Relaxed crystal structures

Mg4In5Al (P4/m), relaxed in r2SCAN:
{"group": "P4/m", "cell": {"a": 7.158, "c": 4.396}, "sites": [["Mg", "4j", 0.2071, 0.3974, 0], ["In", "1a", 0, 0, 0], ["In", "4k", 0.1141, 0.6877, 0.5], ["Al", "1d", 0.5, 0.5, 0.5]]}

Ti5Re4Al (P4/mmm), relaxed in r2SCAN:
{"group": "P4/mmm", "cell": {"a": 3.147, "c": 15.372}, "sites": [["Ti", "1a", 0, 0, 0], ["Ti", "2g", 0, 0, 0.1992], ["Ti", "2g", 0, 0, 0.3923], ["Re", "2h", 0.5, 0.5, 0.1003], ["Re", "2h", 0.5, 0.5, 0.303], ["Al", "1d", 0.5, 0.5, 0.5]]}

Ti5In4Al (P4/mmm), relaxed in r2SCAN:
{"group": "P4/mmm", "cell": {"a": 2.943, "c": 21.397}, "sites": [["Ti", "1a", 0, 0, 0], ["Ti", "2g", 0, 0, 0.2051], ["Ti", "2g", 0, 0, 0.4116], ["In", "2h", 0.5, 0.5, 0.1024], ["In", "2h", 0.5, 0.5, 0.3081], ["Al", "1d", 0.5, 0.5, 0.5]]}

Ti4Ga5Al (P4/m), relaxed in r2SCAN:
{"group": "P4/m", "cell": {"a": 6.243, "c": 4}, "sites": [["Ti", "4j", 0.1952, 0.3725, 0], ["Ga", "1a", 0, 0, 0], ["Ga", "4k", 0.1068, 0.681, 0.5], ["Al", "1d", 0.5, 0.5, 0.5]]}

Hf4In5Al (P4/m), relaxed in r2SCAN:
{"group": "P4/m", "cell": {"a": 6.83, "c": 4.493}, "sites": [["Hf", "4j", 0.1259, 0.3049, 0], ["In", "1b", 0, 0, 0.5], ["In", "4k", 0.1925, 0.6009, 0.5], ["Al", "1c", 0.5, 0.5, 0]]}

Hf4Os5Al (P4/mmm), relaxed in r2SCAN:
{"group": "P4/mmm", "cell": {"a": 3.213, "c": 15.872}, "sites": [["Hf", "2g", 0, 0, 0.1035], ["Hf", "2g", 0, 0, 0.3104], ["Os", "1c", 0.5, 0.5, 0], ["Os", "2h", 0.5, 0.5, 0.2043], ["Os", "2h", 0.5, 0.5, 0.409], ["Al", "1b", 0, 0, 0.5]]}

HfW (Pm-3m), relaxed in r2SCAN:
{"group": "Pm-3m", "cell": {"a": 3.32}, "sites": [["Hf", "1a", 0, 0, 0], ["W", "1b", 0.5, 0.5, 0.5]]}

Y5Cd4Al (P4/mmm), relaxed in r2SCAN:
{"group": "P4/mmm", "cell": {"a": 3.704, "c": 18.628}, "sites": [["Y", "1a", 0, 0, 0], ["Y", "2g", 0, 0, 0.2026], ["Y", "2g", 0, 0, 0.4051], ["Cd", "2h", 0.5, 0.5, 0.1016], ["Cd", "2h", 0.5, 0.5, 0.304], ["Al", "1d", 0.5, 0.5, 0.5]]}

Ba5AlI4 (I4/m), relaxed in r2SCAN:
{"group": "I4/m", "cell": {"a": 11.268, "c": 7.049}, "sites": [["Ba", "2a", 0, 0, 0], ["Ba", "8h", 0.2209, 0.4019, 0], ["Al", "2b", 0, 0, 0.5], ["I", "8h", 0.0919, 0.6908, 0]]}
